Relaxed surfaces of Hf2Te (P63/mmc)

Miller indices refer to the conventional cell with roughly a = 3.6 Å, c = 12.6 Å. A slab's termination, or an adsorbate's site, needn't be the most stable one. Unless it was free, the lattice is the bulk crystal's, which may come from another functional.

A (0001) slab (8 Hf and 4 Te atoms), relaxed in r2SCAN:
12
Lattice="3.5593 0 0 0 6.1649 0 0 0 27.8528" pbc="T T F"
Te 0 6.087 7.584
Hf 1.78 1.082 9.532
Hf 0 4.081 9.605
Hf 0 2.054 11.838
Hf 1.78 5.171 11.833
Te 0 0.018 13.938
Te 1.78 3.1 13.915
Hf 0 2.089 16.02
Hf 1.78 5.137 16.015
Hf 1.78 0.999 18.248
Hf 0 4.165 18.321
Te 1.78 3.005 20.269

A (30-32) slab (64 Hf and 32 Te atoms), relaxed in r2SCAN:
96
Lattice="3.5593 0 0 0 39.048 0 0 0 31.2335" pbc="T T F"
Te 0 3.209 7.275
Te 1.78 35.678 7.536
Te 0 9.507 8.262
Hf 1.78 11.696 8.257
Te 1.78 29.069 8.26
Hf 1.78 1.077 8.402
Te 0 22.39 8.441
Hf 1.78 4.975 8.94
Hf 0 37.645 8.963
Te 0 16.218 9.223
Hf 0 19.433 9.327
Hf 0 26.917 9.403
Hf 0 34.433 9.47
Hf 1.78 24.443 9.94
Hf 0 30.883 9.869
Hf 0 7.12 10.212
Hf 1.78 13.914 10.263
Te 1.78 2.747 10.649
Hf 1.78 21.506 10.589
Hf 0 11.37 10.786
Hf 1.78 17.739 11.064
Hf 0 0.515 11.311
Hf 1.78 32.844 11.359
Te 1.78 9.1 11.475
Te 0 28.622 11.622
Hf 1.78 37.114 11.657
Hf 0 4.621 11.982
Hf 1.78 26.393 12.303
Hf 0 19.724 12.425
Te 0 34.887 12.396
Te 1.78 15.377 12.674
Hf 0 23.941 12.724
Hf 1.78 30.429 13.005
Hf 1.78 6.714 13.275
Hf 0 13.172 13.287
Te 1.78 21.757 13.525
Te 0 2.234 13.647
Hf 1.78 10.792 13.908
Hf 0 17.215 14.082
Hf 1.78 39.03 14.189
Hf 0 32.545 14.278
Te 0 8.601 14.603
Te 1.78 28.038 14.677
Hf 0 36.684 14.798
Hf 1.78 4.103 14.963
Hf 1.78 19.33 15.311
Hf 0 25.816 15.268
Te 1.78 34.519 15.511
Te 0 14.787 15.722
Hf 0 29.976 15.922
Hf 1.78 23.49 15.965
Hf 0 6.155 16.27
Hf 1.78 12.622 16.436
Te 1.78 1.657 16.631
Te 0 21.269 16.557
Hf 0 10.276 17.045
Hf 1.78 16.761 16.955
Hf 1.78 32.091 17.151
Hf 0 38.515 17.325
Te 1.78 8.024 17.587
Te 0 27.549 17.709
Hf 1.78 36.134 17.947
Hf 0 3.544 17.959
Hf 0 18.877 18.228
Hf 1.78 25.366 18.51
Te 0 33.93 18.559
Te 1.78 14.419 18.838
Hf 1.78 29.582 18.809
Hf 0 22.913 18.931
Hf 1.78 5.637 19.251
Hf 0 12.193 19.576
Te 1.78 20.684 19.612
Te 0 1.158 19.759
Hf 1.78 9.743 19.923
Hf 0 16.462 19.874
Hf 0 31.567 20.17
Hf 1.78 37.936 20.447
Te 0 7.512 20.585
Hf 0 27.8 20.644
Hf 1.78 3.139 21.022
Hf 0 35.392 20.97
Hf 0 24.864 21.294
Hf 1.78 18.424 21.364
Hf 1.78 14.873 21.764
Hf 1.78 22.389 21.831
Hf 1.78 29.873 21.906
Te 1.78 33.089 22.01
Hf 0 5.283 22.294
Hf 1.78 11.661 22.271
Hf 0 9.181 22.831
Te 1.78 26.917 22.792
Te 1.78 0.752 22.971
Te 0 20.237 22.973
Hf 0 37.61 22.976
Te 0 13.628 23.697
Te 1.78 7.05 23.958

A (11-23) slab (28 Hf and 14 Te atoms), relaxed in r2SCAN:
42
Lattice="6.1649 0 0 3.0824 13.9175 0 0 0 25.7264" pbc="T T F"
Te 3.812 11.609 7.098
Te 3.413 1.725 7.192
Hf 8.304 13.616 8.019
Hf 1.862 4.036 8.202
Te 5.877 8.441 8.331
Hf 3.82 6.323 8.683
Hf 7.25 11.041 8.865
Hf 5.45 13.328 9.198
Hf 4.689 3.674 9.294
Te 0.348 1.505 9.747
Hf 4.198 10.72 9.91
Hf 6.803 6.048 9.997
Te 2.881 8.227 10.598
Hf 2.049 3.529 11.037
Hf 8.41 12.805 10.987
Te 3.257 0.856 11.566
Hf 4 5.593 11.677
Hf 7.161 10.104 11.669
Hf 5.254 2.818 12.339
Te 5.988 7.528 12.367
Hf 5.251 12.189 12.536
Hf 3.996 9.502 13.191
Te 0.177 0.246 13.36
Hf 7.076 4.955 13.387
Hf 2.165 2.18 14.05
Hf 8.251 11.587 14.057
Te 2.908 6.917 14.16
Hf 4.116 4.244 14.689
Hf 7.002 8.886 14.739
Te 6.367 13.464 15.128
Hf 5.526 1.725 15.73
Hf 5.049 10.971 15.816
Te 5.817 6.268 15.979
Hf 1.476 4.099 16.432
Hf 3.798 8.362 16.528
Hf 8.162 10.65 16.861
Hf 2.345 1.451 17.043
Te 3.37 13.25 17.395
Hf 4.303 3.737 17.524
Hf 7.108 8.075 17.708
Te 2.752 6.049 18.534
Te 5.435 10.081 18.628

A (11-24) slab (28 Hf and 14 Te atoms), relaxed in r2SCAN:
42
Lattice="6.1649 0 0 0 14.6924 0 0 0 25.8977" pbc="T T F"
Te 4.915 5.14 7.26
Te 2.668 8.999 8.129
Te 3.411 1.432 8.175
Hf 0.867 6.626 8.405
Hf 5.473 13.756 8.481
Hf 2.353 4.177 9.074
Hf 3.934 11.455 9.105
Hf 3.895 6.564 9.626
Hf 2.297 13.894 9.687
Hf 5.25 3.792 9.884
Hf 0.889 11.243 9.871
Te 6.026 8.481 10.338
Te 0.091 1.098 10.417
Hf 0.929 5.654 11.241
Hf 5.218 13.002 11.333
Hf 2.052 2.833 11.661
Hf 4.1 10.174 11.697
Te 2.907 7.545 12.109
Te 3.235 0.212 12.181
Hf 4.011 4.838 12.666
Hf 2.16 12.175 12.716
Hf 5.236 2.094 13.231
Hf 0.922 9.45 13.182
Te 6.012 6.72 13.717
Te 0.175 14.079 13.789
Hf 1.031 4.1 14.237
Hf 5.148 11.45 14.201
Hf 4.03 8.623 14.565
Hf 2.153 1.279 14.656
Te 2.992 5.834 15.481
Te 3.221 13.143 15.56
Hf 3.998 3.14 16.014
Hf 2.193 10.382 16.027
Hf 0.785 7.731 16.21
Hf 5.353 0.368 16.272
Hf 0.729 2.755 16.824
Hf 5.313 10.17 16.792
Hf 3.775 7.868 17.417
Hf 2.215 0.306 17.493
Te 5.837 5.5 17.723
Te 0.415 12.625 17.768
Te 4.332 1.793 18.637

A (10-13) slab (20 Hf and 10 Te atoms), relaxed in r2SCAN with the first 12 atoms held:
30
Lattice="3.5593 0 0 1.7796 15.8337 0 0 0 27.1268" pbc="T T F"
Te 1.78 2.424 12.12
Hf 3.559 4.717 12.504
Hf 3.559 15.365 12.571
Hf 3.559 12.334 12.921
Hf 1.78 7.148 12.988
Te 3.559 9.441 13.372
Te 3.559 0.624 14.623
Hf 1.78 2.917 15.006
Hf 1.78 13.565 15.073
Hf 1.78 10.533 15.423
Hf 3.559 5.348 15.49
Te 1.78 7.641 15.874
Te 3.559 12.531 7.731
Hf 1.78 2.397 7.942
Hf 3.559 7.772 7.868
Hf 1.78 10.221 8.143
Hf 3.559 15.365 8.405
Te 3.559 4.339 9.221
Hf 1.78 6.521 10.045
Hf 3.559 1.222 10.127
Hf 1.78 14.021 10.454
Hf 3.559 8.888 10.602
Te 1.78 11.206 10.837
Hf 3.559 1.304 17.373
Te 3.559 14.695 17.426
Hf 3.559 11.807 17.481
Hf 1.78 3.759 17.846
Hf 3.559 8.809 17.823
Te 3.559 5.873 18.619
Te 1.78 10.456 19.446

A (10-12) slab (20 Hf and 10 Te atoms), relaxed in r2SCAN:
30
Lattice="3.5593 0 0 0 14.2548 0 0 0 28.0191" pbc="T T F"
Hf 1.78 4.205 7.936
Te 1.78 1.33 7.991
Te 0 8.698 8.162
Hf 1.78 10.871 8.674
Hf 0 13.328 8.72
Hf 0 5.949 9.473
Hf 0 2.89 10.086
Hf 0 9.718 11.142
Te 1.78 7.437 11.205
Te 0 0.249 11.28
Hf 1.78 12.173 11.423
Hf 1.78 4.548 12.017
Hf 1.78 1.667 13.075
Te 0 5.962 13.876
Hf 1.78 8.347 13.975
Hf 0 10.831 14.044
Te 1.78 13.216 14.143
Hf 0 3.256 14.944
Hf 0 0.376 16.003
Hf 0 7.005 16.597
Te 1.78 4.674 16.739
Te 0 11.741 16.814
Hf 1.78 9.46 16.877
Hf 1.78 2.033 17.933
Hf 1.78 13.229 18.546
Hf 1.78 5.85 19.299
Hf 0 8.307 19.345
Te 1.78 10.48 19.857
Te 0 3.593 20.028
Hf 0 0.718 20.083

A (20-25) slab (32 Hf and 16 Te atoms), relaxed in r2SCAN:
48
Lattice="3.5593 0 0 1.7796 29.9718 0 0 0 24.9723" pbc="T T F"
Te 1.78 23.892 7.46
Te 1.78 0.779 7.794
Hf 1.78 3.645 7.868
Hf 3.559 26.04 8.14
Te 3.559 8.278 8.375
Hf 1.78 28.48 8.419
Hf 1.78 21.029 8.583
Te 1.78 15.246 8.898
Hf 1.78 10.424 9.015
Hf 3.559 12.907 9.245
Hf 1.78 18.097 9.297
Hf 3.559 5.347 9.449
Hf 3.559 2.252 9.972
Te 3.559 22.445 10.321
Hf 1.78 24.752 10.532
Hf 3.559 27.169 10.963
Hf 3.559 19.659 11.093
Te 1.78 29.543 11.06
Te 1.78 6.714 11.239
Hf 3.559 9.028 11.407
Hf 3.559 16.645 11.392
Hf 1.78 11.45 11.855
Te 3.559 13.778 11.921
Hf 1.78 3.803 11.982
Hf 1.78 0.88 12.99
Te 1.78 20.876 13.051
Hf 3.559 23.205 13.117
Hf 1.78 18.01 13.58
Hf 1.78 25.627 13.565
Te 3.559 27.941 13.733
Te 3.559 5.112 13.912
Hf 1.78 14.996 13.879
Hf 1.78 7.486 14.009
Hf 3.559 9.903 14.44
Te 1.78 12.21 14.651
Hf 3.559 2.431 15
Hf 1.78 29.308 15.524
Hf 3.559 16.557 15.675
Hf 1.78 21.748 15.728
Hf 3.559 24.231 15.957
Te 3.559 19.409 16.074
Hf 3.559 13.626 16.389
Hf 3.559 6.175 16.553
Te 1.78 26.377 16.597
Hf 1.78 8.615 16.832
Hf 1.78 1.038 17.104
Te 1.78 3.904 17.178
Te 3.559 10.762 17.513

A (10-17) slab (28 Hf and 14 Te atoms), relaxed in r2SCAN:
42
Lattice="3.5593 0 0 1.7796 25.115 0 0 0 25.8771" pbc="T T F"
Te 3.559 0.952 7.22
Hf 3.559 15.744 7.723
Hf 3.559 3.663 8.046
Hf 3.559 18.545 8.335
Te 1.78 10.932 8.401
Hf 1.78 13.622 9.128
Te 3.559 22.761 9.206
Hf 1.78 5.806 9.332
Hf 1.78 1.478 9.465
Hf 1.78 16.574 9.947
Te 3.559 8.072 10.083
Te 1.78 19.649 10.394
Hf 3.559 10.984 10.732
Hf 1.78 24.164 10.889
Hf 3.559 3.447 10.986
Hf 3.559 14.006 11.523
Hf 3.559 21.564 12.008
Te 1.78 5.511 12.116
Te 3.559 16.935 12.149
Hf 1.78 0.835 12.533
Hf 1.78 8.394 12.532
Hf 1.78 11.338 13.345
Hf 1.78 18.897 13.344
Te 3.559 2.798 13.728
Te 1.78 14.222 13.761
Hf 1.78 23.284 13.869
Hf 3.559 5.727 14.355
Hf 3.559 16.285 14.891
Hf 3.559 20.684 14.989
Hf 3.559 8.748 15.145
Te 1.78 0.083 15.483
Te 3.559 11.66 15.794
Hf 1.78 3.158 15.93
Hf 1.78 18.255 16.412
Hf 1.78 13.927 16.545
Hf 1.78 6.111 16.749
Te 1.78 22.086 16.671
Hf 3.559 1.188 17.542
Te 1.78 8.8 17.476
Hf 3.559 16.069 17.831
Hf 3.559 3.989 18.154
Te 3.559 18.78 18.657

A (10-17) slab (44 Hf and 22 Te atoms), relaxed in r2SCAN:
66
Lattice="3.5593 0 0 1.7796 25.115 0 0 0 32.1869" pbc="T T F"
Te 3.559 0.677 7.208
Hf 3.559 3.597 7.792
Hf 3.559 16.188 8.103
Te 1.78 11.3 8.29
Hf 3.559 19.005 8.822
Hf 1.78 5.792 9.004
Hf 1.78 1.538 9.261
Hf 1.78 13.912 9.319
Te 3.559 22.285 9.253
Te 3.559 8.144 9.694
Hf 1.78 16.734 10.416
Hf 3.559 11.118 10.577
Hf 3.559 3.499 10.746
Hf 1.78 24.056 10.665
Te 1.78 19.597 11.019
Te 1.78 5.575 11.8
Hf 3.559 14.04 11.775
Hf 1.78 8.454 12.133
Hf 1.78 0.88 12.232
Hf 3.559 21.59 12.2
Te 3.559 16.908 12.68
Hf 1.78 11.354 13.126
Te 3.559 2.864 13.509
Hf 1.78 18.88 13.837
Hf 1.78 23.489 13.762
Hf 3.559 5.728 14.027
Te 1.78 14.165 14.098
Hf 3.559 8.695 14.7
Te 1.78 0.267 15.132
Hf 3.559 20.902 15.267
Hf 3.559 16.081 15.41
Te 3.559 11.486 15.507
Hf 1.78 3.085 15.746
Hf 1.78 6.055 16.441
Te 1.78 22.768 16.68
Hf 1.78 18.174 16.776
Hf 1.78 13.352 16.92
Te 1.78 8.873 17.055
Hf 3.559 0.445 17.487
Te 3.559 20.09 18.089
Hf 3.559 3.412 18.16
Hf 3.559 15.374 18.35
Hf 3.559 10.766 18.424
Te 3.559 6.276 18.678
Hf 3.559 22.9 19.061
Te 1.78 17.347 19.507
Hf 1.78 8.26 19.955
Hf 1.78 12.664 19.987
Hf 1.78 0.686 20.053
Te 1.78 3.565 20.387
Hf 1.78 20.215 20.412
Te 3.559 14.658 21.168
Hf 3.559 5.641 21.441
Hf 3.559 10.198 21.522
Hf 1.78 23.137 21.61
Hf 3.559 17.52 21.771
Te 3.559 0.995 22.493
Hf 1.78 7.601 22.926
Te 1.78 11.969 22.933
Hf 3.559 20.343 22.867
Hf 1.78 3.348 23.183
Hf 1.78 15.249 23.365
Te 3.559 22.954 23.897
Hf 1.78 18.067 24.084
Hf 3.559 5.543 24.395
Te 3.559 8.463 24.979
